Relaxed crystal structures

PbV12O30 (P1), relaxed in r2SCAN+U:
{"group": "P1", "cell": {"a": 7.192, "b": 8.058, "c": 10.109, "alpha": 70.59, "beta": 90.02, "gamma": 77.15}, "sites": [["Pb", "1a", 0.0046, -0.0047, 0.01], ["V", "1a", 0.0562, 0.7572, 0.7233], ["V", "1a", 0.1383, 0.4255, 0.0127], ["V", "1a", 0.1621, 0.3283, 0.7043], ["V", "1a", 0.3247, 0.6778, 0.4951], ["V", "1a", 0.3582, 0.5624, 0.1982], ["V", "1a", 0.4373, 0.2276, 0.4914], ["V", "1a", 0.5536, 0.767, 0.7156], ["V", "1a", 0.6397, 0.4239, 0.0097], ["V", "1a", 0.6653, 0.3262, 0.7031], ["V", "1a", 0.8265, 0.6758, 0.4953], ["V", "1a", 0.8506, 0.5657, 0.1971], ["V", "1a", 0.9411, 0.2204, 0.4914], ["O", "1a", 0.052, 0.7821, 0.8768], ["O", "1a", 0.0893, 0.626, 0.5528], ["O", "1a", 0.1166, 0.515, 0.1755], ["O", "1a", 0.1265, 0.4772, 0.8276], ["O", "1a", 0.1783, 0.2699, 0.5301], ["O", "1a", 0.1831, 0.2112, 0.0743], ["O", "1a", 0.1936, 0.1313, 0.8249], ["O", "1a", 0.266, 0.8695, 0.3796], ["O", "1a", 0.3115, 0.7771, 0.1307], ["O", "1a", 0.3179, 0.7337, 0.6713], ["O", "1a", 0.3606, 0.5276, 0.3825], ["O", "1a", 0.3772, 0.4808, 0.0322], ["O", "1a", 0.4096, 0.3676, 0.6593], ["O", "1a", 0.4349, 0.2276, 0.3339], ["O", "1a", 0.4948, 1.0013, 0.5991], ["O", "1a", 0.5494, 0.7792, 0.8687], ["O", "1a", 0.5854, 0.6362, 0.5387], ["O", "1a", 0.6207, 0.4992, 0.1825], ["O", "1a", 0.6267, 0.4734, 0.8233], ["O", "1a", 0.6775, 0.2692, 0.5277], ["O", "1a", 0.7008, 0.2102, 0.0695], ["O", "1a", 0.7279, 0.1297, 0.8211], ["O", "1a", 0.7895, 0.8686, 0.3808], ["O", "1a", 0.7905, 0.7797, 0.1303], ["O", "1a", 0.8059, 0.7336, 0.672], ["O", "1a", 0.8661, 0.5289, 0.381], ["O", "1a", 0.8707, 0.4886, 0.0282], ["O", "1a", 0.8941, 0.3783, 0.6546], ["O", "1a", 0.9424, 0.2232, 0.333], ["O", "1a", 0.9958, -0.0018, 0.597]]}

ZrVO4 (P2/c), relaxed in r2SCANh:
{"group": "P2/c", "cell": {"a": 4.846, "b": 5.138, "c": 5.007, "beta": 96.97}, "sites": [["Zr", "2e", 0, 0.239, 0.25], ["V", "2f", 0.5, 0.6967, 0.25], ["O", "4g", 0.2381, 0.0816, 0.596], ["O", "4g", 0.2553, 0.4344, 0.9835]]}
